Relaxed point defects in CdCl2 (P-3m1)

Each is one defect in a periodic cell, named by the atoms that it adds and removes. Nearby atoms may have rearranged, and its site needn't be the most stable one. Unless it was free, the lattice is the bulk crystal's, which may come from another functional.

One Cl vacancy (Cd18Cl35, atomic moments summing to 0.5 μB), relaxed in r2SCAN+rVV10:
53
Lattice="11.4869 0 0 5.7435 9.948 0 0 0 11.653" pbc="T T T"
Cd 5.716 3.322 0.013
Cd 3.833 6.633 0.009
Cd 11.498 6.619 0.021
Cd 7.639 6.659 0.011
Cd 9.596 9.935 0.005
Cd 13.42 9.943 0.013
Cd 11.535 0.205 0.075
Cd 13.256 3.176 0.078
Cl 7.71 2.236 1.423
Cl 9.574 5.468 1.427
Cl 13.382 5.475 1.445
Cl 15.348 8.884 1.443
Cl 3.816 2.186 1.463
Cl 5.742 5.529 1.462
Cl 11.504 8.834 1.457
Cl 7.675 8.868 1.465
Cl 1.905 1.115 4.347
Cl 9.595 1.113 4.345
Cl 11.495 4.402 4.35
Cl 5.756 1.11 4.356
Cl 3.836 4.421 4.37
Cl 7.663 4.419 4.37
Cl 5.75 7.733 4.365
Cl 9.58 7.727 4.356
Cl 13.413 7.73 4.357
Cd 1.92 3.312 5.814
Cd 5.748 3.316 5.818
Cd 9.578 3.311 5.809
Cd 3.833 6.628 5.813
Cd 7.66 6.626 5.811
Cd 11.493 6.625 5.797
Cd 5.748 9.941 5.807
Cd 9.575 9.944 5.786
Cd 13.409 9.943 5.791
Cl 3.835 2.198 7.247
Cl 7.662 2.198 7.249
Cl 7.666 8.835 7.244
Cl 11.487 8.838 7.242
Cl 11.489 2.202 7.253
Cl 5.74 5.525 7.265
Cl 9.579 5.521 7.251
Cl 13.397 5.522 7.254
Cl 15.313 8.842 7.25
Cl 2.008 1.058 10.123
Cl 5.771 1.11 10.226
Cl 9.564 1.113 10.17
Cl 7.621 4.45 10.205
Cl 11.48 4.426 10.179
Cl 9.587 7.716 10.225
Cl 13.407 7.734 10.221
Cl 3.753 4.385 10.279
Cl 5.741 7.834 10.277
Cd 9.577 3.312 11.566

One Cl vacancy (Cd36Cl71, charge +1), relaxed in r2SCAN+rVV10:
107
Lattice="11.4869 -6.632 -5.8265 0 13.2639 -5.8265 11.4869 6.632 5.8265" pbc="T T T"
Cl 7.667 4.42 -7.278
Cl 11.487 4.411 -7.269
Cl 15.309 4.419 -7.28
Cl 9.588 7.749 -7.299
Cl 13.386 7.75 -7.3
Cl 17.232 7.75 -7.28
Cl 5.743 7.75 -7.278
Cl 11.488 11.039 -7.299
Cl 7.645 11.064 -7.268
Cl 15.33 11.064 -7.268
Cl 11.487 -2.307 -7.167
Cl 9.581 1.079 -7.246
Cl 13.395 1.079 -7.247
Cl 3.807 11.078 -7.246
Cl 19.168 11.078 -7.248
Cd 7.622 0.05 -5.813
Cd 11.488 0.022 -5.782
Cd 15.355 0.049 -5.814
Cd 5.738 3.332 -5.824
Cd 9.573 3.328 -5.819
Cd 13.403 3.328 -5.82
Cd 3.837 6.624 -5.823
Cd 7.669 6.641 -5.847
Cd 11.488 6.638 -5.83
Cd 15.306 6.641 -5.848
Cd 19.139 6.624 -5.824
Cd 1.935 9.897 -5.814
Cd 5.751 9.946 -5.819
Cd 9.575 9.95 -5.828
Cd 13.4 9.95 -5.828
Cd 17.225 9.947 -5.82
Cd 21.04 9.897 -5.815
Cd 3.845 13.259 -5.781
Cd 7.667 13.264 -5.82
Cd 15.309 13.264 -5.82
Cd 19.131 13.259 -5.783
Cl 9.564 -1.164 -4.399
Cl 13.412 -1.165 -4.399
Cl 7.659 2.227 -4.363
Cl 11.488 2.218 -4.36
Cl 15.317 2.227 -4.365
Cl 5.762 5.541 -4.39
Cl 9.575 5.541 -4.386
Cl 13.401 5.541 -4.387
Cl 17.213 5.54 -4.392
Cl 3.839 8.841 -4.363
Cl 7.668 8.842 -4.386
Cl 11.488 8.845 -4.386
Cl 15.308 8.842 -4.388
Cl 19.136 8.841 -4.365
Cl 1.854 12.186 -4.402
Cl 5.748 12.161 -4.36
Cl 9.582 12.156 -4.387
Cl 13.394 12.157 -4.387
Cl 17.228 12.161 -4.361
Cl 21.121 12.186 -4.403
Cl 9.565 1.105 -1.454
Cl 13.411 1.105 -1.453
Cl 3.973 4.508 -1.537
Cl 19.002 4.509 -1.537
Cl 9.579 7.744 -1.454
Cl 13.398 7.744 -1.454
Cl 11.488 11.05 -1.452
Cl 11.488 17.521 -1.541
Cl 5.714 1.118 -1.42
Cl 17.261 1.118 -1.42
Cl 7.687 4.435 -1.45
Cl 11.488 4.429 -1.448
Cl 15.289 4.435 -1.449
Cl 5.768 7.761 -1.449
Cl 17.208 7.762 -1.448
Cl 7.663 11.055 -1.448
Cl 15.314 11.055 -1.447
Cl 9.568 14.342 -1.449
Cl 13.408 14.342 -1.448
Cl 1.831 1.159 -1.344
Cl 21.146 1.16 -1.345
Cd 2.125 3.44 -0.171
Cd 20.85 3.441 -0.171
Cd 11.488 19.657 -0.179
Cd 11.488 -0.009 -0.022
Cd 5.803 3.329 0.012
Cd 9.587 3.319 0.001
Cd 13.389 3.319 0.001
Cd 17.174 3.329 0.013
Cd 7.677 6.646 0
Cd 11.489 6.641 -0.006
Cd 15.3 6.646 0
Cd 9.578 9.949 -0.004
Cd 13.399 9.949 -0.004
Cd 5.751 9.964 0
Cd 11.488 13.247 0.001
Cl 11.488 2.193 1.434
Cl 3.781 2.255 1.428
Cl 19.196 2.254 1.428
Cl 7.669 2.208 1.462
Cl 15.307 2.208 1.463
Cl 5.747 5.531 1.452
Cl 9.579 5.534 1.454
Cl 13.398 5.534 1.455
Cl 17.229 5.531 1.453
Cl 7.664 8.848 1.455
Cl 11.488 8.846 1.452
Cl 15.312 8.848 1.456
Cl 9.575 12.156 1.457
Cl 13.401 12.156 1.457
Cl 11.487 15.476 1.452

One Cl vacancy (Cd36Cl71, charge -1), relaxed in r2SCAN+rVV10:
107
Lattice="11.4869 -6.632 -5.8265 0 13.2639 -5.8265 11.4869 6.632 5.8265" pbc="T T T"
Cl 11.507 -2.151 -7.321
Cl 9.566 1.11 -7.257
Cl 13.413 1.114 -7.262
Cl 7.664 4.419 -7.255
Cl 11.49 4.422 -7.253
Cl 15.317 4.419 -7.256
Cl 5.739 7.747 -7.253
Cl 9.595 7.75 -7.266
Cl 17.235 7.742 -7.255
Cl 13.385 7.75 -7.264
Cl 11.49 11.032 -7.264
Cl 19.145 11.041 -7.267
Cl 3.825 11.051 -7.262
Cl 7.654 11.057 -7.257
Cl 15.319 11.054 -7.256
Cd 11.496 -0.044 -5.851
Cd 7.709 -0.076 -5.803
Cd 5.754 3.301 -5.806
Cd 9.577 3.298 -5.809
Cd 13.406 3.296 -5.811
Cd 17.228 3.299 -5.809
Cd 7.653 6.634 -5.826
Cd 11.49 6.624 -5.803
Cd 15.326 6.629 -5.824
Cd 19.161 6.647 -5.809
Cd 3.819 6.65 -5.802
Cd 1.857 10.035 -5.819
Cd 5.719 9.969 -5.81
Cd 9.563 9.956 -5.808
Cd 13.412 9.954 -5.802
Cd 17.253 9.96 -5.812
Cd 7.629 13.277 -5.809
Cd 15.336 13.273 -5.811
Cd 9.943 -3.527 -5.556
Cd 11.464 -6.046 -5.356
Cd 12.893 -3.584 -5.371
Cl 7.668 2.182 -4.373
Cl 11.491 2.186 -4.378
Cl 15.312 2.166 -4.386
Cl 5.746 5.529 -4.369
Cl 9.565 5.529 -4.371
Cl 13.415 5.525 -4.369
Cl 17.239 5.524 -4.368
Cl 7.65 8.841 -4.373
Cl 11.487 8.845 -4.364
Cl 15.327 8.836 -4.37
Cl 3.794 8.877 -4.381
Cl 19.185 8.874 -4.387
Cl 5.699 12.185 -4.389
Cl 9.571 12.168 -4.371
Cl 13.4 12.168 -4.369
Cl 17.26 12.174 -4.384
Cl 9.626 -1.15 -4.337
Cl 13.362 -1.166 -4.347
Cl 1.872 12.233 -4.345
Cl 21.09 12.23 -4.348
Cl 1.933 1.099 -1.479
Cl 21.021 1.064 -1.498
Cl 5.746 1.112 -1.435
Cl 9.566 1.106 -1.424
Cl 13.407 1.105 -1.428
Cl 17.222 1.114 -1.437
Cl 3.771 4.389 -1.389
Cl 7.646 4.416 -1.413
Cl 11.493 4.417 -1.422
Cl 15.353 4.412 -1.411
Cl 5.74 7.729 -1.421
Cl 9.574 7.735 -1.414
Cl 13.412 7.735 -1.414
Cl 17.262 7.714 -1.41
Cl 7.656 11.057 -1.429
Cl 11.492 11.058 -1.413
Cl 15.325 11.055 -1.423
Cl 9.578 14.382 -1.421
Cl 13.401 14.387 -1.413
Cl 11.488 17.757 -1.39
Cl 19.281 4.346 -1.333
Cd 3.757 0.045 -0.041
Cd 11.485 0.006 0.005
Cd 19.19 0.02 -0.037
Cd 5.644 3.326 0.008
Cd 9.556 3.319 0.026
Cd 13.422 3.319 0.021
Cd 17.324 3.314 0.021
Cd 3.798 6.544 -0.002
Cd 7.645 6.622 0.029
Cd 11.492 6.628 0.035
Cd 15.338 6.623 0.029
Cd 9.571 9.952 0.029
Cd 13.41 9.951 0.035
Cd 11.491 13.287 0.03
Cd 9.635 16.658 -0.004
Cl 7.615 2.226 1.446
Cl 3.747 2.216 1.482
Cl 11.489 2.212 1.459
Cl 15.349 2.22 1.452
Cl 19.212 2.189 1.485
Cl 5.745 5.529 1.485
Cl 9.575 5.522 1.467
Cl 13.415 5.522 1.466
Cl 17.245 5.52 1.481
Cl 7.655 8.845 1.466
Cl 11.489 8.845 1.465
Cl 15.331 8.84 1.465
Cl 9.572 12.164 1.466
Cl 13.409 12.164 1.468
Cl 11.486 15.479 1.485
